Relaxed crystal structures

Zr3Si (P42/n), relaxed in PBEsol:
{"group": "P4_2/n", "origin": 2, "cell": {"a": 10.903, "c": 5.376}, "sites": [["Zr", "8g", 0.0337, 0.5699, 0.2419], ["Zr", "8g", 0.1116, 0.2238, 0.0276], ["Zr", "8g", 0.1429, 0.6677, 0.7167], ["Si", "8g", 0.0445, 0.2087, 0.5368]]}

Hf3Ge (P42/n), relaxed in r2SCAN:
{"group": "P4_2/n", "origin": 2, "cell": {"a": 10.936, "c": 5.417}, "sites": [["Hf", "8g", 0.034, 0.5686, 0.2446], ["Hf", "8g", 0.1096, 0.2224, 0.0284], ["Hf", "8g", 0.1428, 0.6677, 0.7242], ["Ge", "8g", 0.0463, 0.2087, 0.5359]]}

Ti3Si (P42/n), no spin, relaxed in r2SCAN:
{"group": "P4_2/n", "origin": 2, "cell": {"a": 10.126, "c": 5.066}, "sites": [["Ti", "8g", 0.0328, 0.5679, 0.2456], ["Ti", "8g", 0.1087, 0.2214, 0.0316], ["Ti", "8g", 0.1421, 0.6684, 0.7197], ["Si", "8g", 0.0447, 0.2078, 0.5383]]}

Ti3Ge (P42/n), relaxed in r2SCAN:
{"group": "P4_2/n", "origin": 2, "cell": {"a": 10.229, "c": 5.153}, "sites": [["Ti", "8g", 0.0338, 0.5701, 0.2489], ["Ti", "8g", 0.1036, 0.2207, 0.0298], ["Ti", "8g", 0.1436, 0.6685, 0.7151], ["Ge", "8g", 0.0467, 0.2068, 0.5348]]}

Ti3Ge (P42/n), no spin, relaxed in r2SCAN:
{"group": "P4_2/n", "origin": 2, "cell": {"a": 10.217, "c": 5.115}, "sites": [["Ti", "8g", 0.0334, 0.5677, 0.2491], ["Ti", "8g", 0.1058, 0.2215, 0.0315], ["Ti", "8g", 0.1446, 0.6688, 0.7184], ["Ge", "8g", 0.0458, 0.2081, 0.5366]]}
